Relaxed surfaces of SeO2 (Pmc21)

Miller indices refer to the conventional cell with roughly a = 5.0 Å, b = 4.4 Å, c = 7.5 Å. A slab's termination, or an adsorbate's site, needn't be the most stable one. Unless it was free, the lattice is the bulk crystal's, which may come from another functional.

A (100) slab (24 O and 12 Se atoms), relaxed in r2SCAN+rVV10:
36
Lattice="4.4872 0 0 0 7.3289 0 0 0 29.1448" pbc="T T F"
O 2.657 3.653 7.424
Se 1.117 4.11 7.553
O 3.746 6.455 7.913
O 0.476 2.579 8.296
O 1.101 4.986 9.126
Se 0.229 6.664 9.17
O 3.272 1.236 9.707
Se 3.844 2.764 9.692
O 3.758 6.024 10.605
O 0.767 2.506 10.805
O 1.735 6.84 12.026
Se 3.325 7.152 11.962
O 2.766 3.239 12.196
Se 1.172 3.576 12.2
O 3.832 5.926 13.212
O 0.66 2.301 13.365
O 1.209 4.766 14.54
Se 0.568 6.27 14.488
O 3.278 1.102 14.605
Se 3.919 2.606 14.657
O 3.827 5.966 15.78
O 0.655 2.261 15.933
O 1.721 6.904 16.949
Se 3.315 7.241 16.945
O 2.752 3.175 17.119
Se 1.162 3.487 17.183
O 3.72 6.17 18.339
O 0.729 2.36 18.54
O 1.215 4.9 19.437
Se 0.643 6.428 19.453
O 3.386 1.322 20.019
Se 4.258 2.999 19.975
O 4.011 6.243 20.848
O 0.741 2.79 21.232
Se 3.37 0.445 21.592
O 1.831 7.318 21.721

A (100) slab (24 O and 12 Se atoms), relaxed in r2SCAN+rVV10 with the first 12 atoms held:
36
Lattice="4.4872 0 0 0 7.3289 0 0 0 27.8774" pbc="T T F"
Se 3.346 0.01 12.032
O 2.734 3.356 12.032
Se 1.141 3.675 12.032
O 1.753 7.02 12.032
O 0.67 2.473 13.299
O 3.817 6.138 13.299
O 3.285 1.284 14.572
Se 3.919 2.786 14.572
O 1.202 4.948 14.572
Se 0.568 6.45 14.572
O 0.67 2.473 15.846
O 3.817 6.138 15.846
Se 3.458 0.136 7.018
O 2.65 3.568 7.022
Se 1.029 3.8 7.018
O 1.838 7.232 7.022
O 0.48 2.506 8.096
O 4.007 6.171 8.096
O 3.196 1.327 9.55
O 1.291 4.992 9.55
Se 3.843 2.816 9.562
Se 0.645 6.48 9.562
O 0.677 2.483 10.708
O 3.811 6.148 10.708
O 2.889 3.486 16.733
O 1.598 7.151 16.733
Se 3.18 0.009 17.048
Se 1.307 3.673 17.048
O 1.293 2.442 18.352
O 3.194 6.107 18.352
O 3.96 1.094 19.684
O 0.527 4.758 19.684
Se 0.346 2.512 19.919
Se 4.141 6.176 19.919
O 1.476 2.318 21.031
O 3.011 5.982 21.031

A (110) slab (32 O and 16 Se atoms), relaxed in r2SCAN+rVV10 with the first 22 atoms held:
48
Lattice="6.7792 0 0 0 7.3289 0 0 0 26.6809" pbc="T T F"
Se 1.149 3.654 10.832
O 4.605 6.045 10.757
Se 4.185 4.543 11.233
O 0.744 0.308 11.291
O 2.411 4.856 11.318
O 5.207 1.191 11.999
O 0.095 3.973 12.027
Se 3.433 0.879 12.084
Se 6.469 7.319 12.485
O 3.013 2.381 12.56
O 4.32 4.856 13.004
O 0.328 1.191 13.677
O 1.635 6.045 14.121
Se 4.959 3.654 14.196
Se 1.215 4.543 14.597
O 4.553 0.308 14.654
O 6.22 4.856 14.682
Se 0.463 0.879 15.448
O 2.237 1.191 15.363
O 3.904 3.973 15.39
Se 3.499 7.319 15.849
O 0.043 2.381 15.923
O 6.386 1.137 6.57
O 1.083 5.951 7.341
O 5.702 4.535 7.431
Se 4.592 3.08 7.75
Se 0.666 4.452 7.801
O 3.752 0.478 7.917
Se 6.454 0.686 8.102
O 1.353 1.265 8.573
O 3.529 3.806 8.742
O 5.765 2.307 8.861
Se 2.667 0.102 9.062
O 0.46 4.769 9.574
O 3.249 1.246 10.326
O 1.399 4.91 16.355
O 4.188 1.104 17.107
Se 1.982 3.767 17.619
O 5.662 5.971 17.82
O 1.119 0.142 17.939
O 3.295 4.929 18.108
Se 4.973 4.35 18.579
O 0.896 4.142 18.764
Se 3.982 0.788 18.88
Se 0.056 6.744 18.931
O 5.725 0.87 19.25
O 3.565 2.287 19.34
O 5.042 4.801 20.111

A (210) slab (48 O and 24 Se atoms), relaxed in r2SCAN+rVV10 with the first 30 atoms held:
72
Lattice="7.3289 0 0 0 10.3132 0 0 0 28.2526" pbc="T T F"
O 1.191 3.949 11.583
O 1.191 9.103 11.588
O 0.308 6.682 11.674
O 4.856 5.115 12.243
O 3.973 7.536 12.157
O 4.856 10.269 12.248
O 6.045 2.858 12.428
Se 7.319 8.069 12.459
Se 4.543 3.411 12.741
Se 0.879 4.399 13.301
O 2.381 4.951 13.613
Se 3.654 10.054 13.583
O 1.191 2.694 13.799
O 1.191 7.854 13.794
O 0.308 0.273 13.884
O 3.973 1.127 14.368
O 4.856 3.86 14.459
O 4.856 9.02 14.454
O 6.045 6.763 14.639
Se 7.319 1.66 14.67
Se 4.543 7.315 14.952
Se 0.879 8.303 15.512
Se 3.654 3.645 15.794
O 2.381 8.856 15.824
O 1.191 1.445 16.005
O 1.191 6.599 16.01
O 0.308 4.178 16.095
O 3.973 5.032 16.579
O 4.856 2.611 16.665
O 4.856 7.765 16.67
O 0.625 6.514 6.994
O 4.104 6.787 7.361
Se 2.896 8.133 7.561
O 5.677 4.87 8.144
O 3.835 9.267 8.22
Se 4.165 5.347 8.456
Se 0.406 6.665 8.575
O 2.063 7.421 8.998
O 1.035 10.104 9.088
O 1.044 5.099 9.246
O 0.377 2.621 9.521
Se 3.143 1.865 9.645
O 4.685 0.941 9.872
O 4.505 6.318 9.953
O 3.701 3.291 10.229
Se 7.301 4.009 10.244
O 6.041 9.079 10.303
Se 0.642 0.229 10.577
Se 4.518 9.601 10.591
O 2.343 1.081 11.03
Se 3.55 6.114 11.49
Se 7.215 5.6 16.762
O 6.007 0.32 17.223
Se 4.307 1.172 17.675
Se 0.854 2.113 17.662
O 2.377 2.635 17.95
Se 3.637 7.705 18.009
O 0.037 8.423 18.023
O 0.841 5.396 18.299
O 1.02 0.46 18.381
Se 6.808 9.849 18.608
O 4.042 9.093 18.731
O 4.709 6.616 19.006
O 4.699 1.61 19.165
O 5.728 4.293 19.254
Se 4.071 5.049 19.678
Se 0.501 6.367 19.797
O 0.17 2.447 20.033
O 2.013 6.844 20.108
Se 6.561 3.581 20.692
O 0.439 4.927 20.891
O 4.289 5.2 21.258
